Relaxed structures: P4/nmm SnO(001) on P4mm BaTiO3(210)

5 cells of SnO(001) on 2 of BaTiO3(210), with [2-10] along [001]; the film is strained by +4.7% and −4.9% in the plane and +0.7% along its normal. The learned potential PET-MAD placed the film on the substrate, for up to three pairs of terminations. DFT then relaxed up to 6 Å on each side of the interface, with the rest of the substrate held and the rest of the film rigid, and the same atoms of each slab alone.

The interface (22 Ba, 116 O, 50 Sn and 22 Ti atoms), relaxed in r2SCAN+rVV10:
210
Lattice="8.0758 0 0 0 8.891 0 0 0 57.6" pbc="T T F"
O 3.878 2.6 7.131
O 7.916 2.6 7.131
Ti 2.057 2.871 7.563
Ti 6.095 2.871 7.563
O 1.995 7.292 7.574
O 6.033 7.292 7.574
Ba 4.03 8.812 8.212
Ba 8.068 8.812 8.212
O 1.975 4.438 8.31
O 6.013 4.438 8.31
O 1.952 1.781 8.965
O 5.99 1.781 8.965
Ti 2.083 6.333 9.019
Ti 6.121 6.333 9.019
O 3.945 6.262 9.245
O 7.983 6.262 9.245
O 1.95 8.058 10.122
O 5.988 8.058 10.122
Ba 0.004 3.646 10.152
Ba 4.042 3.646 10.152
O 3.93 0.906 10.915
O 7.968 0.906 10.915
Ti 2.094 0.82 11.053
Ti 6.132 0.82 11.053
O 1.968 5.273 11.066
O 6.005 5.273 11.066
O 1.96 2.625 11.838
O 5.998 2.625 11.838
Ba 0.011 7.054 11.834
Ba 4.049 7.054 11.834
O 1.974 0 12.766
O 6.012 0 12.766
Ti 2.087 4.446 12.766
O 3.953 4.446 12.766
Ti 6.125 4.446 12.766
O 7.991 4.446 12.766
Ba 0.013 1.778 13.655
Ba 4.051 1.778 13.655
O 1.974 6.224 13.655
O 6.012 6.224 13.655
O 1.974 3.556 14.544
O 6.012 3.556 14.544
Ti 2.087 8.002 14.544
O 3.953 8.002 14.544
Ti 6.125 8.002 14.544
O 7.991 8.002 14.544
O 1.974 0.889 15.433
O 6.012 0.889 15.433
Ba 0.013 5.335 15.433
Ba 4.051 5.335 15.433
Ti 2.087 2.667 16.322
O 3.953 2.667 16.322
Ti 6.125 2.667 16.322
O 7.991 2.667 16.322
O 1.974 7.113 16.322
O 6.012 7.113 16.322
Ba 0.013 0 17.212
Ba 4.051 0 17.212
O 1.974 4.446 17.212
O 6.012 4.446 17.212
O 1.974 1.778 18.101
O 6.012 1.778 18.101
Ti 2.087 6.224 18.101
O 3.953 6.224 18.101
Ti 6.125 6.224 18.101
O 7.991 6.224 18.101
Ba 0.013 3.556 18.99
Ba 4.051 3.556 18.99
O 1.974 8.002 18.99
O 6.012 8.002 18.99
Ti 2.087 0.889 19.879
O 3.953 0.889 19.879
Ti 6.125 0.889 19.879
O 7.991 0.889 19.879
O 1.974 5.335 19.879
O 6.012 5.335 19.879
O 1.97 2.699 20.789
O 6.011 2.695 20.794
Ba 0.005 7.138 20.774
Ba 4.055 7.134 20.78
O 1.973 0.047 21.621
O 6.008 0.039 21.615
Ti 2.119 4.477 21.615
Ti 6.147 4.486 21.637
O 3.942 4.448 21.697
O 7.976 4.454 21.701
Ba 0 1.739 22.517
Ba 4.063 1.736 22.505
O 1.953 6.209 22.516
O 5.995 6.202 22.537
Ti 2.057 7.888 23.447
O 3.964 7.975 23.42
O 8.001 7.98 23.399
O 1.963 3.607 23.496
O 6.033 3.606 23.527
Ti 6.088 7.915 23.477
O 1.947 0.835 24.44
O 6.002 0.822 24.415
Ba 0.03 5.319 24.539
Ba 4.08 5.313 24.688
Ti 2.095 2.673 25.045
O 3.976 2.485 25.111
Ti 6.107 2.676 25.108
O 1.961 7.121 25.092
O 6.049 7.138 25.128
O 8.003 2.507 25.247
Ba 8.043 8.797 25.942
Ba 3.961 8.778 25.977
O 2.087 3.939 26.396
O 5.948 3.95 26.404
Sn 2.74 2.79 28.11
Sn 7.387 4.515 28.065
Sn 4.38 6.206 28.413
Sn 5.944 1.045 28.611
Sn 1.444 7.89 28.895
O 3.81 4.226 29.127
O 6.732 2.943 29.281
O 1.286 3.398 29.472
O 6.045 5.544 29.488
O 5.163 8.07 29.488
O 7.629 0.246 29.588
O 2.989 6.72 29.873
O 0.459 6.428 29.992
O 4.644 1.664 30.098
O 2.091 0.5 30.154
Sn 5.232 3.627 30.655
Sn 0.505 1.811 30.75
Sn 1.954 5.113 30.796
Sn 6.735 7.161 30.78
Sn 3.869 8.859 31.088
Sn 6.107 0.826 33.494
Sn 2.877 2.604 33.494
Sn 7.723 4.383 33.494
Sn 4.492 6.161 33.494
Sn 1.262 7.939 33.494
O 2.069 0.827 34.598
O 6.915 2.605 34.598
O 3.684 4.383 34.598
O 0.454 6.161 34.598
O 5.3 7.94 34.598
O 4.492 1.717 34.696
O 1.261 3.496 34.696
O 6.107 5.274 34.696
O 2.876 7.052 34.696
O 7.722 8.83 34.696
Sn 0.456 1.716 35.8
Sn 5.301 3.494 35.8
Sn 2.071 5.272 35.8
Sn 6.916 7.051 35.8
Sn 3.686 8.829 35.8
Sn 6.107 0.826 38.297
Sn 2.877 2.604 38.297
Sn 7.723 4.383 38.297
Sn 4.492 6.161 38.297
Sn 1.262 7.939 38.297
O 2.069 0.827 39.401
O 6.915 2.605 39.401
O 3.684 4.383 39.401
O 0.454 6.161 39.401
O 5.3 7.94 39.401
O 4.492 1.717 39.499
O 1.261 3.496 39.499
O 6.107 5.274 39.499
O 2.876 7.052 39.499
O 7.722 8.83 39.499
Sn 0.456 1.716 40.602
Sn 5.301 3.494 40.602
Sn 2.071 5.272 40.602
Sn 6.916 7.051 40.602
Sn 3.686 8.829 40.602
Sn 6.107 0.826 43.1
Sn 2.877 2.604 43.1
Sn 7.723 4.383 43.1
Sn 4.492 6.161 43.1
Sn 1.262 7.939 43.1
O 2.069 0.827 44.204
O 6.915 2.605 44.204
O 3.684 4.383 44.204
O 0.454 6.161 44.204
O 5.3 7.94 44.204
O 4.492 1.717 44.302
O 1.261 3.496 44.302
O 6.107 5.274 44.302
O 2.876 7.052 44.302
O 7.722 8.83 44.302
Sn 0.456 1.716 45.406
Sn 5.301 3.494 45.406
Sn 2.071 5.272 45.406
Sn 6.916 7.051 45.406
Sn 3.686 8.829 45.406
Sn 6.111 0.819 48.041
Sn 2.88 2.597 48.041
Sn 7.726 4.375 48.041
Sn 4.496 6.153 48.041
Sn 1.265 7.931 48.041
O 2.071 0.819 49.141
O 6.917 2.598 49.141
O 3.686 4.376 49.141
O 0.456 6.154 49.141
O 5.301 7.932 49.141
O 4.494 1.709 49.251
O 1.264 3.487 49.251
O 6.109 5.266 49.251
O 2.879 7.044 49.251
O 7.724 8.822 49.251
Sn 0.459 1.709 50.357
Sn 5.304 3.487 50.357
Sn 2.074 5.265 50.357
Sn 6.919 7.043 50.357
Sn 3.689 8.822 50.357

The strained slab of P4/nmm SnO(001) alone (50 O and 50 Sn atoms), relaxed in r2SCAN+rVV10:
100
Lattice="8.0758 0 0 0 8.891 0 0 0 35.84" pbc="T T F"
Sn 6.135 0.827 7.025
Sn 2.904 2.605 7.025
Sn 7.749 4.383 7.025
Sn 4.519 6.161 7.025
Sn 1.289 7.939 7.025
O 2.096 0.825 8.13
O 6.941 2.604 8.13
O 3.712 4.381 8.131
O 0.481 6.16 8.131
O 5.327 7.938 8.13
O 4.519 1.715 8.243
O 1.288 3.494 8.243
O 6.133 5.272 8.243
O 2.903 7.05 8.243
O 7.749 8.828 8.242
Sn 0.482 1.716 9.341
Sn 5.328 3.493 9.341
Sn 2.097 5.272 9.341
Sn 6.943 7.05 9.341
Sn 3.713 8.828 9.341
Sn 6.142 0.815 11.953
Sn 2.912 2.593 11.953
Sn 7.757 4.372 11.953
Sn 4.527 6.15 11.953
Sn 1.296 7.928 11.953
O 2.104 0.816 13.056
O 6.949 2.594 13.056
O 3.719 4.372 13.056
O 0.489 6.151 13.056
O 5.334 7.929 13.056
O 4.526 1.707 13.155
O 1.296 3.485 13.155
O 6.141 5.263 13.155
O 2.911 7.041 13.155
O 7.756 8.819 13.155
Sn 0.49 1.705 14.258
Sn 5.336 3.483 14.258
Sn 2.105 5.262 14.258
Sn 6.951 7.04 14.258
Sn 3.72 8.818 14.258
Sn 6.142 0.815 16.756
Sn 2.912 2.593 16.756
Sn 7.757 4.372 16.756
Sn 4.527 6.15 16.756
Sn 1.296 7.928 16.756
O 2.104 0.816 17.859
O 6.949 2.594 17.859
O 3.719 4.372 17.859
O 0.489 6.151 17.859
O 5.334 7.929 17.859
O 4.526 1.707 17.958
O 1.296 3.485 17.958
O 6.141 5.263 17.958
O 2.911 7.041 17.958
O 7.756 8.819 17.958
Sn 0.49 1.705 19.061
Sn 5.336 3.483 19.061
Sn 2.105 5.262 19.061
Sn 6.951 7.04 19.061
Sn 3.72 8.818 19.061
Sn 6.142 0.815 21.558
Sn 2.912 2.593 21.558
Sn 7.757 4.372 21.558
Sn 4.527 6.15 21.558
Sn 1.296 7.928 21.558
O 2.104 0.816 22.662
O 6.949 2.594 22.662
O 3.719 4.372 22.662
O 0.489 6.151 22.662
O 5.334 7.929 22.662
O 4.526 1.707 22.761
O 1.296 3.485 22.761
O 6.141 5.263 22.761
O 2.911 7.041 22.761
O 7.756 8.819 22.761
Sn 0.49 1.705 23.864
Sn 5.336 3.483 23.864
Sn 2.105 5.262 23.864
Sn 6.951 7.04 23.864
Sn 3.72 8.818 23.864
Sn 6.145 0.808 26.5
Sn 2.915 2.586 26.5
Sn 7.761 4.364 26.5
Sn 4.53 6.142 26.5
Sn 1.3 7.92 26.5
O 2.106 0.809 27.6
O 6.951 2.587 27.6
O 3.721 4.365 27.6
O 0.491 6.143 27.6
O 5.336 7.921 27.6
O 4.529 1.698 27.71
O 1.298 3.477 27.71
O 6.144 5.255 27.71
O 2.913 7.033 27.71
O 7.759 8.811 27.71
Sn 0.493 1.698 28.815
Sn 5.338 3.476 28.815
Sn 2.108 5.254 28.815
Sn 6.954 7.033 28.815
Sn 3.723 8.811 28.815

The interface (22 Ba, 116 O, 50 Sn and 22 Ti atoms), relaxed in r2SCAN+rVV10:
210
Lattice="8.0758 0 0 0 8.891 0 0 0 56" pbc="T T F"
O 1.963 1.147 6.508
O 6.001 1.147 6.508
Ba 4.011 5.435 6.64
Ba 8.049 5.435 6.64
O 3.969 2.899 7.296
O 8.007 2.899 7.296
O 1.975 7.042 7.362
O 6.013 7.042 7.362
Ti 2.055 2.573 7.485
Ti 6.093 2.573 7.485
Ba 0.012 0.02 7.94
Ba 4.05 0.02 7.94
O 1.955 4.552 8.095
O 5.993 4.552 8.095
O 1.974 1.81 9.147
O 6.012 1.81 9.147
Ti 2.047 6.312 9.072
O 3.962 6.265 9.103
Ti 6.085 6.312 9.072
O 8 6.265 9.103
Ba 0.009 3.605 10.042
Ba 4.047 3.605 10.042
O 1.954 8.04 9.989
O 5.992 8.04 9.989
Ti 2.115 0.859 10.908
O 3.939 0.886 10.869
Ti 6.153 0.859 10.908
O 7.977 0.886 10.869
O 1.971 5.321 10.909
O 6.009 5.321 10.909
O 1.974 2.667 11.779
O 6.012 2.667 11.779
Ba 0.013 7.113 11.779
Ba 4.051 7.113 11.779
O 1.974 0 12.668
O 6.012 0 12.668
Ti 2.087 4.446 12.668
O 3.953 4.446 12.668
Ti 6.125 4.446 12.668
O 7.991 4.446 12.668
Ba 0.013 1.778 13.557
Ba 4.051 1.778 13.557
O 1.974 6.224 13.557
O 6.012 6.224 13.557
O 1.974 3.556 14.446
O 6.012 3.556 14.446
Ti 2.087 8.002 14.446
O 3.953 8.002 14.446
Ti 6.125 8.002 14.446
O 7.991 8.002 14.446
O 1.974 0.889 15.335
O 6.012 0.889 15.335
Ba 0.013 5.335 15.335
Ba 4.051 5.335 15.335
Ti 2.087 2.667 16.224
O 3.953 2.667 16.224
Ti 6.125 2.667 16.224
O 7.991 2.667 16.224
O 1.974 7.113 16.224
O 6.012 7.113 16.224
Ba 0.013 0 17.113
Ba 4.051 0 17.113
O 1.974 4.446 17.113
O 6.012 4.446 17.113
O 1.974 1.778 18.002
O 6.012 1.778 18.002
Ti 2.087 6.224 18.002
O 3.953 6.224 18.002
Ti 6.125 6.224 18.002
O 7.991 6.224 18.002
Ba 0.013 3.556 18.891
Ba 4.051 3.556 18.891
O 1.974 8.002 18.891
O 6.012 8.002 18.891
Ti 2.087 0.889 19.78
O 3.953 0.889 19.78
Ti 6.125 0.889 19.78
O 7.991 0.889 19.78
O 1.974 5.335 19.78
O 6.012 5.335 19.78
O 1.966 2.714 20.708
O 6.004 2.716 20.705
Ba 0.008 7.175 20.711
Ba 4.049 7.172 20.706
O 1.967 0.065 21.483
O 6.009 0.07 21.489
Ti 2.093 4.494 21.497
Ti 6.13 4.504 21.491
O 3.937 4.438 21.61
O 7.976 4.438 21.614
Ba 0.007 1.691 22.401
Ba 4.052 1.692 22.396
O 1.958 6.184 22.437
O 5.997 6.177 22.444
O 3.958 7.968 23.297
O 7.973 7.963 23.32
O 1.956 3.58 23.525
O 5.979 3.579 23.515
Ti 2.094 7.9 23.52
Ti 6.112 7.905 23.546
O 1.979 0.894 24.204
O 6.009 0.894 24.269
Ba 0.005 5.398 24.253
Ba 4.021 5.393 24.257
Ti 6.118 2.513 24.95
Ti 2.09 2.462 24.955
O 2.007 6.994 25.011
O 6 6.966 25.033
O 3.888 2.705 25.315
O 7.94 2.755 25.273
Sn 4.47 8.741 27.543
Sn 7.777 6.975 27.576
Sn 1.363 1.656 27.745
Sn 2.827 5.137 27.74
Sn 6.076 3.424 27.758
O 3.682 6.959 28.7
O 0.512 8.757 28.684
O 5.315 1.676 28.791
O 7.753 2.501 28.81
O 6.915 5.141 28.758
O 6.138 7.859 28.753
O 2.086 3.384 28.927
O 4.482 4.308 28.923
O 2.926 0.741 28.951
O 1.271 6.034 28.951
Sn 6.93 0.711 29.902
Sn 5.318 6.12 29.922
Sn 0.439 4.3 30.025
Sn 2.104 7.847 29.963
Sn 3.725 2.484 30.061
Sn 1.276 1.626 32.489
Sn 6.122 3.404 32.489
Sn 2.892 5.182 32.489
Sn 7.737 6.96 32.489
Sn 4.507 8.739 32.489
O 5.314 1.626 33.593
O 2.084 3.405 33.593
O 6.929 5.183 33.593
O 3.699 6.961 33.593
O 0.469 8.739 33.593
O 2.891 0.739 33.692
O 7.736 2.517 33.692
O 4.506 4.295 33.692
O 1.276 6.073 33.692
O 6.121 7.851 33.692
Sn 6.931 0.737 34.795
Sn 3.7 2.516 34.795
Sn 0.47 4.294 34.795
Sn 5.316 6.072 34.795
Sn 2.085 7.85 34.795
Sn 1.276 1.626 37.292
Sn 6.122 3.404 37.292
Sn 2.892 5.182 37.292
Sn 7.737 6.96 37.292
Sn 4.507 8.739 37.292
O 5.314 1.626 38.396
O 2.084 3.405 38.396
O 6.929 5.183 38.396
O 3.699 6.961 38.396
O 0.469 8.739 38.396
O 2.891 0.739 38.495
O 7.736 2.517 38.495
O 4.506 4.295 38.495
O 1.276 6.073 38.495
O 6.121 7.851 38.495
Sn 6.931 0.737 39.598
Sn 3.7 2.516 39.598
Sn 0.47 4.294 39.598
Sn 5.316 6.072 39.598
Sn 2.085 7.85 39.598
Sn 1.276 1.626 42.095
Sn 6.122 3.404 42.095
Sn 2.892 5.182 42.095
Sn 7.737 6.96 42.095
Sn 4.507 8.739 42.095
O 5.314 1.626 43.199
O 2.084 3.405 43.199
O 6.929 5.183 43.199
O 3.699 6.961 43.199
O 0.469 8.739 43.199
O 2.891 0.739 43.297
O 7.736 2.517 43.297
O 4.506 4.295 43.297
O 1.276 6.073 43.297
O 6.121 7.851 43.297
Sn 6.931 0.737 44.401
Sn 3.7 2.516 44.401
Sn 0.47 4.294 44.401
Sn 5.316 6.072 44.401
Sn 2.085 7.85 44.401
Sn 1.28 1.618 47.037
Sn 6.125 3.396 47.037
Sn 2.895 5.175 47.037
Sn 7.74 6.953 47.037
Sn 4.51 8.731 47.037
O 5.316 1.619 48.137
O 2.086 3.397 48.137
O 6.931 5.175 48.137
O 3.701 6.954 48.137
O 0.47 8.732 48.137
O 2.893 0.731 48.246
O 7.739 2.509 48.246
O 4.508 4.287 48.246
O 1.278 6.065 48.246
O 6.124 7.843 48.246
Sn 6.934 0.73 49.352
Sn 3.703 2.508 49.352
Sn 0.473 4.287 49.352
Sn 5.318 6.065 49.352
Sn 2.088 7.843 49.352
